Relaxed structures from a DFT study of these cases:
- Si vacancy in HfSi2 (Cmcm)
- Hf vacancy in HfSi2 (Cmcm)
- interstitial Si in HfSi2 (Cmcm)
- Si on Hf's site in HfSi2 (Cmcm)
- interstitial Hf in HfSi2 (Cmcm)
- off-center Hf on Si's site in HfSi2 (Cmcm)

They can include metastable forms and reference structures, such as a clean host or a free molecule. Learned potentials proposed many of the starting structures, and made any amorphous part.

A periodic cell (Hf73Si144), relaxed in r2SCAN:
217
Lattice="-10.9708 0 10.9216 -10.9708 0 -10.9216 0 -14.5954 10.9216" pbc="T T T"
Hf -10.953 -1.566 -8.17
Si -10.968 -3.659 -6.363
Si -12.799 -0.792 -6.36
Si -9.135 -0.777 -6.363
Si -10.962 -6.52 -4.55
Si -12.799 -3.653 -4.544
Si -9.142 -3.649 -4.547
Hf -14.628 -1.55 -4.546
Hf -10.97 -1.55 -4.546
Hf -7.317 -1.549 -4.549
Si -10.968 -8.095 -2.736
Hf -12.799 -5.762 -2.73
Hf -9.141 -5.754 -2.727
Si -14.626 -3.659 -2.728
Si -10.973 -3.659 -2.728
Si -7.316 -3.657 -2.731
Si -16.451 -0.782 -2.729
Si -12.799 -0.786 -2.728
Si -9.148 -0.782 -2.729
Si -5.498 -0.777 -2.735
Si -10.571 -10.865 -0.91
Hf -12.799 -8.887 -0.91
Hf -9.056 -8.778 -0.91
Si -14.626 -6.544 -0.91
Si -10.972 -6.544 -0.91
Si -7.297 -6.499 -0.91
Si -16.45 -3.651 -0.91
Si -12.799 -3.655 -0.91
Si -9.148 -3.651 -0.91
Si -5.498 -3.658 -0.91
Hf -18.279 -1.553 -0.91
Hf -14.625 -1.551 -0.91
Hf -10.974 -1.551 -0.91
Hf -7.319 -1.553 -0.91
Hf -3.688 -1.594 -0.91
Si -14.631 -8.095 0.916
Si -10.968 -8.095 0.916
Si -7.287 -8.045 0.919
Hf -16.457 -5.754 0.907
Hf -12.799 -5.762 0.91
Hf -9.141 -5.754 0.907
Hf -5.482 -5.753 0.911
Si -18.282 -3.657 0.911
Si -14.626 -3.659 0.907
Si -10.973 -3.659 0.907
Si -7.316 -3.657 0.911
Si -3.661 -3.667 0.919
Si -20.101 -0.777 0.914
Si -16.451 -0.782 0.908
Si -12.799 -0.786 0.908
Si -9.148 -0.782 0.908
Si -5.498 -0.777 0.914
Hf -10.925 -13.059 0.963
Si -9.068 -10.936 0.964
Si -1.828 -0.931 0.97
Si -12.799 -10.844 1.303
Si -12.799 -13.855 2.729
Si -9.138 -13.826 2.736
Si -7.288 -10.943 2.744
Hf -16.479 -8.824 2.748
Hf -9.119 -8.824 2.748
Hf -5.484 -8.835 2.727
Si -18.289 -6.503 2.734
Si -14.637 -6.52 2.73
Si -10.962 -6.52 2.73
Si -7.31 -6.503 2.734
Si -3.658 -6.505 2.725
Si -20.106 -3.652 2.733
Si -12.799 -3.653 2.723
Si -5.492 -3.652 2.733
Si -1.828 -3.657 2.741
Si -16.456 -3.649 2.727
Si -9.142 -3.649 2.727
Hf -14.628 -1.55 2.726
Hf -10.97 -1.55 2.726
Hf -18.281 -1.549 2.729
Hf -7.317 -1.549 2.729
Si -14.679 -10.927 2.802
Si -10.92 -10.927 2.802
Hf -12.799 -8.768 2.823
Hf -3.675 -1.566 2.752
Si -5.499 -10.949 4.528
Si -3.676 -8.052 4.529
Hf -16.458 -5.75 4.549
Hf -12.799 -5.755 4.55
Hf -9.14 -5.75 4.549
Si -14.63 -3.659 4.543
Si -10.968 -3.659 4.543
Si -16.463 -0.777 4.543
Si -12.799 -0.792 4.54
Si -9.135 -0.777 4.543
Hf -14.632 -13.061 4.568
Hf -10.967 -13.061 4.568
Hf -7.314 -13.059 4.551
Si -16.47 -10.949 4.574
Si -12.799 -10.946 4.602
Si -9.129 -10.949 4.574
Si -18.285 -8.059 4.551
Si -14.646 -8.052 4.572
Si -10.952 -8.052 4.572
Si -7.314 -8.059 4.551
Hf -20.111 -5.75 4.552
Hf -5.488 -5.75 4.552
Hf -1.828 -5.755 4.552
Si -18.285 -3.651 4.551
Si -7.314 -3.651 4.551
Si -3.659 -3.659 4.558
Si -5.492 -0.777 4.558
Si -3.708 -10.927 6.299
Hf -1.828 -8.768 6.278
Hf -14.646 -1.566 6.35
Hf -10.953 -1.566 6.35
Si -16.453 -13.826 6.376
Si -12.799 -13.83 6.378
Si -9.146 -13.826 6.376
Si -5.49 -13.826 6.366
Si -18.259 -10.943 6.357
Si -14.623 -10.941 6.386
Si -10.975 -10.941 6.386
Si -7.34 -10.943 6.357
Hf -20.09 -8.824 6.353
Hf -16.455 -8.835 6.374
Hf -12.799 -8.83 6.39
Hf -9.143 -8.835 6.374
Hf -5.509 -8.824 6.353
Si -18.28 -6.503 6.367
Si -14.629 -6.505 6.376
Si -10.97 -6.505 6.376
Si -7.318 -6.503 6.367
Si -3.666 -6.52 6.372
Si -16.463 -3.652 6.368
Si -12.799 -3.657 6.361
Si -9.135 -3.652 6.368
Si -5.485 -3.649 6.374
Hf -7.31 -1.549 6.372
Si -1.828 -10.844 7.798
Hf -3.703 -13.059 8.139
Si -20.038 -10.936 8.137
Si -5.56 -10.936 8.137
Si -12.799 -0.931 8.132
Hf -18.264 -13.059 8.187
Hf -14.625 -13.058 8.195
Hf -10.974 -13.058 8.195
Hf -7.334 -13.059 8.187
Si -12.799 -10.95 8.2
Si -16.44 -10.949 8.193
Si -9.159 -10.949 8.193
Si -14.625 -8.063 8.192
Si -10.974 -8.063 8.192
Si -3.66 -8.095 8.185
Si -18.258 -8.045 8.182
Si -7.341 -8.045 8.182
Hf -16.453 -5.753 8.19
Hf -12.799 -5.753 8.191
Hf -9.146 -5.753 8.19
Hf -5.487 -5.754 8.194
Si -14.632 -3.667 8.183
Si -10.966 -3.667 8.183
Si -7.312 -3.657 8.19
Si -9.13 -0.777 8.187
Si -1.828 -14.175 10.012
Si -20.108 -13.832 10.012
Si -16.449 -13.831 10.012
Si -12.799 -13.833 10.012
Si -9.15 -13.831 10.012
Si -5.49 -13.832 10.012
Hf -1.828 -11.761 10.012
Si -18.228 -10.939 10.012
Si -14.617 -10.942 10.012
Si -10.982 -10.942 10.012
Si -7.371 -10.939 10.012
Si -4.057 -10.865 10.012
Hf -16.438 -8.832 10.012
Hf -12.799 -8.834 10.012
Hf -9.161 -8.832 10.012
Hf -5.571 -8.778 10.012
Si -14.624 -6.518 10.012
Si -10.974 -6.518 10.012
Si -7.331 -6.499 10.012
Si -12.799 -3.661 10.012
Si -9.129 -3.658 10.012
Hf -10.939 -1.594 10.012
Hf -18.264 -13.059 11.836
Hf -14.625 -13.058 11.828
Hf -10.974 -13.058 11.828
Hf -7.334 -13.059 11.836
Si -12.799 -10.95 11.823
Si -16.44 -10.949 11.83
Si -9.159 -10.949 11.83
Si -14.625 -8.063 11.831
Si -10.974 -8.063 11.831
Si -7.341 -8.045 11.841
Hf -12.799 -5.753 11.832
Hf -9.146 -5.753 11.833
Si -10.966 -3.667 11.84
Hf -3.703 -13.059 11.884
Si -5.56 -10.936 11.886
Si -16.453 -13.826 13.647
Si -12.799 -13.83 13.645
Si -9.146 -13.826 13.647
Si -14.623 -10.941 13.637
Si -10.975 -10.941 13.637
Hf -12.799 -8.83 13.633
Hf -9.143 -8.835 13.649
Si -10.97 -6.505 13.647
Si -5.49 -13.826 13.657
Si -7.34 -10.943 13.666
Si -12.799 -10.946 15.421
Si -9.129 -10.949 15.449
Hf -14.632 -13.061 15.455
Hf -10.967 -13.061 15.455
Hf -7.314 -13.059 15.472
Si -10.952 -8.052 15.451
Si -10.92 -10.927 17.221
Si -12.799 -13.855 17.294
Si -9.138 -13.826 17.287
Hf -10.925 -13.059 19.06

A periodic cell (Hf73Si144), relaxed in r2SCAN:
217
Lattice="-10.9708 0 10.9216 -10.9708 0 -10.9216 0 -14.5954 10.9216" pbc="T T T"
Hf -10.967 -1.54 -8.191
Si -10.955 -3.641 -6.366
Si -12.788 -0.773 -6.373
Si -9.138 -0.766 -6.368
Si -10.967 -6.523 -4.544
Si -12.764 -3.638 -4.546
Si -9.133 -3.636 -4.547
Hf -14.595 -1.519 -4.549
Hf -10.958 -1.531 -4.546
Hf -7.314 -1.528 -4.547
Si -10.971 -8.077 -2.731
Hf -12.785 -5.751 -2.726
Hf -9.139 -5.749 -2.729
Si -14.593 -3.665 -2.692
Si -10.96 -3.644 -2.729
Si -7.314 -3.643 -2.732
Si -16.463 -0.791 -2.731
Si -12.791 -0.772 -2.724
Si -9.133 -0.742 -2.728
Si -5.495 -0.742 -2.728
Si -10.971 -10.948 -0.915
Hf -12.8 -8.838 -0.913
Hf -9.149 -8.844 -0.914
Si -14.621 -6.513 -0.894
Si -10.968 -6.524 -0.916
Si -7.314 -6.525 -0.917
Si -16.422 -3.666 -0.873
Si -12.776 -3.639 -0.901
Si -9.138 -3.634 -0.917
Si -5.489 -3.634 -0.917
Hf -14.626 -1.551 -0.907
Hf -18.285 -1.521 -0.876
Hf -10.964 -1.531 -0.911
Hf -7.314 -1.526 -0.914
Hf -3.664 -1.531 -0.911
Hf -10.971 -13.059 0.907
Si -12.789 -10.956 0.917
Si -9.144 -10.958 0.897
Si -10.981 -8.063 0.9
Si -7.314 -8.08 0.89
Hf -16.467 -5.773 0.913
Hf -12.794 -5.737 0.911
Hf -9.142 -5.748 0.898
Hf -5.486 -5.748 0.898
Si -18.285 -3.665 0.932
Si -14.625 -3.656 0.928
Si -10.979 -3.643 0.892
Si -7.314 -3.645 0.885
Si -3.649 -3.643 0.892
Si -20.119 -0.777 0.916
Si -16.45 -0.777 0.916
Si -12.8 -0.779 0.91
Si -9.148 -0.76 0.904
Si -5.48 -0.76 0.904
Si -1.827 -0.779 0.91
Si -14.573 -8.038 0.966
Si -12.798 -13.819 2.73
Si -9.142 -13.818 2.728
Si -10.984 -10.954 2.713
Si -7.314 -10.939 2.701
Hf -12.799 -8.845 2.733
Hf -9.163 -8.842 2.691
Hf -5.465 -8.842 2.691
Si -14.627 -6.488 2.745
Si -10.975 -6.483 2.716
Si -7.314 -6.515 2.704
Si -3.652 -6.483 2.716
Si -20.111 -3.649 2.733
Si -16.459 -3.649 2.733
Si -12.819 -3.633 2.721
Si -9.179 -3.647 2.698
Si -5.448 -3.647 2.698
Si -1.809 -3.633 2.721
Hf -18.285 -1.543 2.734
Hf -14.632 -1.54 2.731
Hf -10.975 -1.541 2.73
Hf -7.314 -1.513 2.699
Hf -3.653 -1.541 2.73
Si -14.618 -10.954 2.754
Hf -16.445 -8.841 2.765
Si -18.285 -6.513 2.757
Si -7.314 -3.608 4.297
Hf -10.976 -13.064 4.543
Hf -7.314 -13.043 4.541
Si -12.81 -10.959 4.545
Si -9.163 -10.969 4.509
Si -5.465 -10.969 4.509
Si -7.314 -8.097 4.459
Si -11.025 -8.032 4.495
Si -3.602 -8.032 4.495
Hf -12.816 -5.733 4.55
Hf -1.812 -5.733 4.55
Si -11.012 -3.65 4.515
Si -3.616 -3.65 4.515
Si -12.811 -0.773 4.548
Hf -14.629 -13.063 4.56
Si -16.455 -10.96 4.566
Si -18.285 -8.074 4.569
Si -14.623 -8.064 4.561
Hf -9.133 -5.755 4.561
Hf -5.495 -5.755 4.561
Hf -20.109 -5.748 4.561
Hf -16.46 -5.748 4.561
Si -18.285 -3.646 4.561
Si -14.643 -3.641 4.556
Si -16.46 -0.766 4.553
Si -9.136 -0.787 4.557
Si -5.492 -0.787 4.557
Hf -9.286 -8.839 6.193
Hf -5.342 -8.839 6.193
Si -7.314 -10.907 6.257
Si -16.464 -13.843 6.376
Si -12.793 -13.822 6.374
Si -9.134 -13.797 6.371
Si -5.493 -13.797 6.371
Si -10.997 -10.956 6.353
Si -3.631 -10.956 6.353
Si -18.285 -10.947 6.379
Si -14.63 -10.947 6.376
Hf -20.117 -8.844 6.375
Hf -16.452 -8.844 6.375
Hf -12.799 -8.841 6.374
Hf -1.828 -8.841 6.374
Si -18.285 -6.527 6.381
Si -14.632 -6.523 6.378
Si -10.99 -6.521 6.357
Si -3.638 -6.521 6.357
Si -7.314 -4.635 6.38
Si -16.465 -3.636 6.375
Si -12.835 -3.638 6.376
Si -9.415 -3.615 6.375
Si -5.212 -3.615 6.375
Hf -7.314 -1.674 6.375
Hf -14.64 -1.531 6.376
Hf -11.003 -1.519 6.373
Si -7.314 -6.979 6.514
Hf -18.285 -13.063 8.194
Hf -14.632 -13.06 8.191
Hf -10.969 -13.041 8.194
Hf -3.658 -13.041 8.194
Hf -7.314 -12.948 8.194
Si -20.112 -10.958 8.191
Si -16.457 -10.958 8.191
Si -12.813 -10.953 8.193
Si -1.815 -10.953 8.193
Si -9.249 -10.905 8.195
Si -5.379 -10.905 8.195
Hf -7.314 -8.973 8.214
Si -18.285 -8.079 8.192
Si -14.628 -8.077 8.19
Si -10.954 -8.048 8.198
Si -3.674 -8.048 8.198
Hf -12.813 -5.751 8.196
Hf -9.136 -5.778 8.184
Hf -5.492 -5.778 8.184
Hf -16.459 -5.749 8.193
Si -11.006 -3.665 8.229
Si -14.639 -3.644 8.193
Si -12.807 -0.772 8.198
Si -9.136 -0.791 8.191
Si -7.314 -3.625 8.464
Si -7.314 -6.813 9.903
Si -20.116 -13.828 10.01
Si -16.453 -13.828 10.01
Si -12.799 -13.818 10.013
Si -9.137 -13.789 10.013
Si -5.491 -13.789 10.013
Si -1.828 -13.818 10.013
Si -10.994 -10.952 10.034
Si -3.634 -10.952 10.034
Si -18.285 -10.946 10.004
Si -14.627 -10.948 10.007
Hf -16.45 -8.844 10.007
Hf -12.798 -8.838 10.009
Si -14.631 -6.524 10.005
Si -10.978 -6.513 10.028
Si -9.177 -3.666 10.049
Si -12.822 -3.639 10.021
Hf -10.973 -1.551 10.015
Si -7.314 -10.909 10.141
Hf -9.283 -8.827 10.196
Hf -5.344 -8.827 10.196
Hf -18.285 -13.061 11.824
Hf -14.628 -13.059 11.829
Hf -10.978 -13.063 11.841
Hf -3.65 -13.063 11.841
Hf -7.314 -13.047 11.846
Si -16.455 -10.958 11.818
Si -12.81 -10.956 11.839
Si -14.617 -8.063 11.822
Hf -9.131 -5.773 11.835
Hf -12.805 -5.737 11.832
Si -9.163 -10.966 11.878
Si -5.464 -10.966 11.878
Si -7.314 -8.063 11.895
Si -11.026 -8.038 11.887
Si -10.974 -3.656 11.85
Si -16.457 -13.818 13.649
Si -14.615 -10.954 13.634
Si -12.8 -13.819 13.652
Si -9.146 -13.821 13.661
Si -5.482 -13.821 13.661
Si -10.981 -10.954 13.675
Si -7.314 -10.941 13.685
Hf -12.799 -8.845 13.654
Hf -9.154 -8.841 13.687
Si -10.972 -6.488 13.667
Hf -14.623 -13.064 15.464
Hf -10.969 -13.063 15.481
Hf -7.314 -13.063 15.482
Si -12.788 -10.959 15.467
Si -9.143 -10.96 15.487
Si -10.976 -8.064 15.482
Si -12.806 -13.822 17.296
Si -9.134 -13.843 17.298
Si -10.968 -10.947 17.298
Hf -10.966 -13.06 19.113

A periodic cell (Hf72Si145), relaxed in r2SCAN:
217
Lattice="-10.9708 0 10.9216 -10.9708 0 -10.9216 0 -14.5954 10.9216" pbc="T T T"
Hf -10.958 -1.551 -8.177
Si -10.971 -3.656 -6.366
Si -12.799 -0.787 -6.364
Si -9.138 -0.773 -6.368
Si -10.965 -6.518 -4.55
Si -12.799 -3.648 -4.547
Si -9.141 -3.647 -4.548
Hf -14.629 -1.547 -4.548
Hf -10.969 -1.547 -4.548
Hf -7.312 -1.543 -4.549
Si -10.975 -8.08 -2.729
Hf -12.799 -5.76 -2.732
Hf -9.144 -5.755 -2.729
Si -14.628 -3.656 -2.728
Si -10.971 -3.656 -2.728
Si -7.315 -3.653 -2.732
Si -16.455 -0.78 -2.729
Si -12.799 -0.78 -2.73
Si -9.144 -0.78 -2.729
Si -5.486 -0.768 -2.735
Si -10.657 -10.901 -0.91
Hf -12.799 -8.962 -0.91
Hf -9.101 -8.804 -0.91
Si -14.621 -6.539 -0.91
Si -10.978 -6.539 -0.91
Si -7.306 -6.514 -0.91
Si -5.492 -3.65 -0.91
Si -16.454 -3.646 -0.91
Si -12.799 -3.649 -0.91
Si -9.145 -3.646 -0.91
Hf -3.668 -1.567 -0.91
Hf -18.284 -1.546 -0.91
Hf -14.626 -1.547 -0.91
Hf -10.972 -1.547 -0.91
Hf -7.315 -1.546 -0.91
Hf -10.986 -13.036 0.896
Si -14.624 -8.08 0.909
Si -10.975 -8.08 0.909
Si -7.3 -8.06 0.916
Hf -16.454 -5.755 0.908
Hf -12.799 -5.76 0.911
Hf -9.144 -5.755 0.908
Hf -5.484 -5.753 0.911
Si -18.284 -3.653 0.911
Si -14.628 -3.656 0.908
Si -10.971 -3.656 0.908
Si -7.315 -3.653 0.911
Si -3.66 -3.661 0.916
Si -20.112 -0.768 0.914
Si -16.455 -0.78 0.909
Si -12.799 -0.78 0.909
Si -9.144 -0.78 0.909
Si -5.486 -0.768 0.914
Si -9.09 -10.947 0.95
Si -1.828 -0.884 0.958
Si -12.799 -10.896 1.212
Si -12.799 -13.841 2.729
Si -9.146 -13.813 2.728
Si -7.292 -10.944 2.743
Hf -16.464 -8.84 2.734
Hf -9.134 -8.84 2.734
Hf -5.484 -8.838 2.73
Si -18.286 -6.511 2.732
Si -14.633 -6.518 2.729
Si -10.965 -6.518 2.729
Si -7.313 -6.511 2.732
Si -3.657 -6.515 2.728
Si -20.108 -3.648 2.731
Si -16.457 -3.647 2.728
Si -12.799 -3.648 2.727
Si -9.141 -3.647 2.728
Si -5.49 -3.648 2.731
Si -1.828 -3.649 2.736
Hf -3.67 -1.551 2.744
Hf -18.286 -1.543 2.729
Hf -14.629 -1.547 2.727
Hf -10.969 -1.547 2.727
Hf -7.312 -1.543 2.729
Si -14.67 -10.94 2.774
Si -10.929 -10.94 2.774
Hf -12.799 -8.801 2.773
Si -5.498 -10.952 4.533
Si -3.668 -8.063 4.543
Hf -20.113 -5.751 4.55
Hf -12.799 -5.758 4.549
Hf -5.486 -5.751 4.55
Si -14.628 -3.656 4.545
Si -10.971 -3.656 4.545
Si -16.46 -0.773 4.548
Si -12.799 -0.787 4.543
Si -9.138 -0.773 4.548
Hf -14.627 -13.055 4.555
Hf -10.971 -13.055 4.555
Hf -7.314 -13.058 4.551
Si -16.469 -10.952 4.568
Si -12.799 -10.951 4.577
Si -9.13 -10.952 4.568
Si -18.285 -8.067 4.551
Si -14.638 -8.063 4.559
Si -10.96 -8.063 4.559
Si -7.314 -8.067 4.551
Hf -16.457 -5.751 4.551
Hf -9.142 -5.751 4.551
Hf -1.828 -5.758 4.552
Si -18.285 -3.65 4.551
Si -7.314 -3.65 4.551
Si -3.657 -3.656 4.556
Si -5.489 -0.773 4.554
Si -3.699 -10.94 6.328
Hf -1.828 -8.801 6.329
Si -16.454 -13.823 6.373
Si -12.799 -13.824 6.373
Si -9.145 -13.823 6.373
Si -5.481 -13.813 6.373
Si -18.263 -10.944 6.359
Si -14.626 -10.942 6.378
Si -10.972 -10.942 6.378
Si -7.336 -10.944 6.359
Hf -20.105 -8.84 6.367
Hf -16.455 -8.838 6.371
Hf -12.799 -8.837 6.376
Hf -9.144 -8.838 6.371
Hf -5.493 -8.84 6.367
Si -18.284 -6.511 6.369
Si -14.628 -6.515 6.374
Si -10.97 -6.515 6.374
Si -7.315 -6.511 6.369
Si -3.662 -6.518 6.372
Si -16.461 -3.648 6.37
Si -12.799 -3.649 6.365
Si -9.137 -3.648 6.37
Si -5.487 -3.647 6.373
Hf -14.641 -1.551 6.357
Hf -10.958 -1.551 6.357
Hf -7.315 -1.543 6.372
Si -1.828 -10.896 7.889
Si -12.799 -0.884 8.144
Hf -18.273 -13.053 8.189
Hf -14.625 -13.055 8.192
Hf -10.973 -13.055 8.192
Hf -7.326 -13.053 8.189
Hf -3.642 -13.036 8.205
Si -12.799 -10.951 8.195
Si -20.061 -10.947 8.151
Si -16.444 -10.949 8.191
Si -9.155 -10.949 8.191
Si -5.538 -10.947 8.151
Si -18.271 -8.06 8.186
Si -14.626 -8.071 8.191
Si -10.973 -8.071 8.191
Si -7.327 -8.06 8.186
Si -3.653 -8.08 8.193
Hf -16.455 -5.753 8.19
Hf -12.799 -5.753 8.19
Hf -9.144 -5.753 8.19
Hf -5.484 -5.755 8.193
Si -14.631 -3.661 8.186
Si -10.968 -3.661 8.186
Si -7.313 -3.653 8.19
Si -9.142 -0.768 8.187
Si -1.828 -14.093 10.012
Si -20.103 -13.82 10.012
Si -16.453 -13.825 10.012
Si -12.799 -13.826 10.012
Si -9.145 -13.825 10.012
Si -5.495 -13.82 10.012
Si -1.828 -11.778 10.012
Si -18.247 -10.942 10.012
Si -14.621 -10.944 10.012
Si -10.978 -10.944 10.012
Si -7.351 -10.942 10.012
Si -3.971 -10.901 10.012
Hf -16.448 -8.837 10.012
Hf -12.799 -8.839 10.012
Hf -9.151 -8.837 10.012
Hf -5.526 -8.804 10.012
Si -14.625 -6.523 10.012
Si -10.973 -6.523 10.012
Si -7.322 -6.514 10.012
Si -12.799 -3.659 10.012
Si -9.136 -3.65 10.012
Hf -10.96 -1.567 10.012
Hf -18.273 -13.053 11.834
Hf -14.625 -13.055 11.831
Hf -10.973 -13.055 11.831
Hf -7.326 -13.053 11.834
Hf -3.642 -13.036 11.818
Si -12.799 -10.951 11.828
Si -16.444 -10.949 11.832
Si -9.155 -10.949 11.832
Si -14.626 -8.071 11.832
Si -10.973 -8.071 11.832
Si -7.327 -8.06 11.837
Hf -12.799 -5.753 11.833
Hf -9.144 -5.753 11.833
Si -10.968 -3.661 11.837
Si -5.538 -10.947 11.872
Si -16.454 -13.823 13.65
Si -9.145 -13.823 13.65
Si -5.481 -13.813 13.65
Si -14.626 -10.942 13.645
Si -10.972 -10.942 13.645
Hf -12.799 -8.837 13.647
Si -10.97 -6.515 13.649
Si -12.799 -13.824 13.65
Si -7.336 -10.944 13.664
Hf -9.144 -8.838 13.652
Si -12.799 -10.951 15.446
Hf -14.627 -13.055 15.468
Hf -10.971 -13.055 15.468
Hf -7.314 -13.058 15.472
Si -9.13 -10.952 15.455
Si -10.96 -8.063 15.464
Si -10.929 -10.94 17.249
Si -12.799 -13.841 17.294
Si -9.146 -13.813 17.295
Hf -10.986 -13.036 19.127

A periodic cell (Hf72Si145), relaxed in r2SCAN:
217
Lattice="-10.9708 0 10.9216 -10.9708 0 -10.9216 0 -14.5954 10.9216" pbc="T T T"
Hf -10.96 -1.551 -8.177
Si -10.973 -3.655 -6.365
Si -12.802 -0.786 -6.363
Si -9.141 -0.772 -6.368
Si -10.968 -6.518 -4.55
Si -12.802 -3.647 -4.547
Si -9.143 -3.646 -4.548
Hf -14.631 -1.546 -4.548
Hf -10.972 -1.546 -4.548
Hf -7.315 -1.542 -4.549
Si -10.977 -8.08 -2.729
Hf -12.802 -5.76 -2.732
Hf -9.146 -5.754 -2.729
Si -14.63 -3.656 -2.728
Si -10.973 -3.656 -2.728
Si -7.317 -3.653 -2.732
Si -16.457 -0.779 -2.729
Si -12.802 -0.779 -2.73
Si -9.146 -0.779 -2.729
Si -5.488 -0.768 -2.735
Si -10.659 -10.901 -0.91
Hf -12.801 -8.962 -0.91
Hf -9.103 -8.804 -0.91
Si -14.623 -6.539 -0.91
Si -10.98 -6.538 -0.91
Si -7.308 -6.513 -0.91
Si -16.456 -3.645 -0.91
Si -12.802 -3.648 -0.91
Si -9.147 -3.645 -0.91
Si -5.494 -3.65 -0.91
Hf -3.67 -1.566 -0.91
Hf -18.286 -1.546 -0.91
Hf -14.629 -1.547 -0.91
Hf -10.974 -1.547 -0.91
Hf -7.317 -1.546 -0.91
Hf -10.988 -13.036 0.896
Si -14.626 -8.08 0.909
Si -10.977 -8.08 0.909
Si -7.303 -8.059 0.916
Hf -16.457 -5.754 0.908
Hf -12.802 -5.76 0.911
Hf -9.146 -5.754 0.908
Hf -5.486 -5.752 0.911
Si -18.286 -3.653 0.911
Si -14.63 -3.656 0.908
Si -10.973 -3.656 0.908
Si -7.317 -3.653 0.911
Si -3.662 -3.66 0.916
Si -20.115 -0.768 0.914
Si -16.457 -0.779 0.908
Si -12.802 -0.779 0.909
Si -9.146 -0.779 0.908
Si -5.488 -0.768 0.914
Si -9.092 -10.946 0.95
Si -1.831 -0.884 0.958
Si -12.801 -10.896 1.212
Si -12.802 -13.84 2.729
Si -9.149 -13.812 2.728
Si -7.294 -10.944 2.743
Hf -16.467 -8.839 2.734
Hf -9.136 -8.839 2.734
Hf -5.486 -8.837 2.73
Si -18.288 -6.51 2.732
Si -14.635 -6.518 2.729
Si -10.968 -6.518 2.729
Si -7.315 -6.51 2.732
Si -3.66 -6.514 2.728
Si -20.11 -3.647 2.731
Si -16.46 -3.646 2.728
Si -12.802 -3.647 2.727
Si -9.143 -3.646 2.728
Si -5.493 -3.647 2.731
Si -1.831 -3.649 2.736
Hf -3.672 -1.551 2.744
Hf -18.288 -1.542 2.729
Hf -14.631 -1.546 2.727
Hf -10.972 -1.546 2.727
Hf -7.315 -1.542 2.729
Si -14.672 -10.939 2.774
Si -10.931 -10.939 2.774
Hf -12.802 -8.801 2.773
Si -5.5 -10.952 4.533
Si -3.67 -8.063 4.543
Hf -12.802 -5.758 4.549
Si -14.63 -3.655 4.545
Si -10.973 -3.655 4.545
Si -16.462 -0.772 4.547
Si -12.802 -0.786 4.543
Si -9.141 -0.772 4.548
Hf -14.63 -13.055 4.555
Hf -10.973 -13.055 4.555
Hf -7.316 -13.058 4.551
Si -16.471 -10.952 4.568
Si -12.801 -10.95 4.577
Si -9.132 -10.952 4.568
Si -18.287 -8.067 4.551
Si -14.641 -8.063 4.559
Si -10.962 -8.062 4.559
Si -7.316 -8.067 4.551
Hf -20.115 -5.75 4.55
Hf -16.459 -5.75 4.551
Hf -9.144 -5.75 4.551
Hf -5.488 -5.75 4.55
Hf -1.831 -5.758 4.552
Si -3.659 -3.655 4.556
Si -18.287 -3.65 4.551
Si -7.316 -3.65 4.551
Si -5.492 -0.772 4.554
Si -3.701 -10.939 6.328
Hf -1.831 -8.801 6.329
Si -16.456 -13.823 6.373
Si -12.801 -13.824 6.373
Si -9.147 -13.823 6.373
Si -5.483 -13.812 6.373
Si -18.265 -10.944 6.359
Si -14.628 -10.942 6.378
Si -10.975 -10.942 6.378
Si -7.338 -10.944 6.359
Hf -20.107 -8.839 6.367
Hf -16.457 -8.837 6.371
Hf -12.801 -8.837 6.376
Hf -9.146 -8.837 6.371
Hf -5.496 -8.839 6.367
Si -18.286 -6.51 6.369
Si -14.631 -6.514 6.373
Si -10.973 -6.514 6.373
Si -7.317 -6.51 6.369
Si -3.665 -6.518 6.372
Si -16.463 -3.647 6.37
Si -12.802 -3.649 6.365
Si -9.14 -3.647 6.37
Si -5.489 -3.646 6.373
Hf -14.643 -1.551 6.357
Hf -10.96 -1.551 6.357
Hf -7.318 -1.542 6.372
Si -1.831 -10.896 7.889
Si -12.802 -0.884 8.143
Hf -18.275 -13.053 8.189
Hf -14.627 -13.055 8.192
Hf -10.976 -13.055 8.192
Hf -7.328 -13.053 8.189
Hf -3.645 -13.036 8.205
Si -12.802 -10.95 8.195
Si -20.063 -10.946 8.151
Si -16.446 -10.949 8.191
Si -9.157 -10.949 8.191
Si -5.54 -10.946 8.151
Si -18.273 -8.059 8.186
Si -14.628 -8.07 8.191
Si -10.975 -8.07 8.191
Si -7.33 -8.059 8.186
Si -3.655 -8.08 8.193
Hf -16.457 -5.752 8.19
Hf -12.802 -5.752 8.19
Hf -9.146 -5.752 8.19
Hf -5.486 -5.754 8.193
Si -14.633 -3.66 8.185
Si -10.97 -3.661 8.186
Si -7.315 -3.653 8.19
Si -9.144 -0.768 8.187
Si -1.831 -14.092 10.012
Si -20.106 -13.82 10.012
Si -16.456 -13.824 10.012
Si -12.802 -13.826 10.012
Si -9.148 -13.825 10.012
Si -5.497 -13.82 10.012
Si -1.831 -11.778 10.012
Si -18.249 -10.941 10.012
Si -14.623 -10.943 10.012
Si -10.98 -10.943 10.012
Si -7.354 -10.942 10.012
Si -3.974 -10.901 10.012
Hf -16.45 -8.837 10.012
Hf -12.802 -8.838 10.012
Hf -9.153 -8.837 10.012
Hf -5.529 -8.804 10.012
Si -14.628 -6.522 10.012
Si -10.975 -6.522 10.012
Si -7.324 -6.513 10.012
Si -12.801 -3.658 10.012
Si -9.138 -3.65 10.012
Hf -10.963 -1.566 10.012
Hf -18.275 -13.053 11.834
Hf -14.627 -13.055 11.831
Hf -10.976 -13.055 11.831
Hf -7.328 -13.053 11.834
Hf -3.645 -13.036 11.818
Si -12.802 -10.95 11.828
Si -16.446 -10.949 11.832
Si -9.157 -10.949 11.832
Si -14.628 -8.07 11.832
Si -10.975 -8.07 11.832
Si -7.33 -8.059 11.837
Hf -12.802 -5.752 11.833
Hf -9.146 -5.752 11.833
Si -10.97 -3.661 11.838
Si -5.54 -10.946 11.872
Si -16.456 -13.823 13.65
Si -9.147 -13.823 13.65
Si -5.483 -13.812 13.65
Si -14.628 -10.942 13.645
Si -10.975 -10.942 13.645
Hf -12.801 -8.837 13.647
Si -10.973 -6.514 13.65
Si -12.801 -13.824 13.65
Si -7.338 -10.944 13.664
Hf -9.146 -8.837 13.652
Si -12.801 -10.95 15.446
Hf -14.63 -13.055 15.468
Hf -10.973 -13.055 15.468
Hf -7.316 -13.058 15.472
Si -9.132 -10.952 15.455
Si -10.962 -8.062 15.464
Si -10.931 -10.939 17.249
Si -12.802 -13.84 17.294
Si -9.149 -13.812 17.295
Hf -10.988 -13.036 19.127
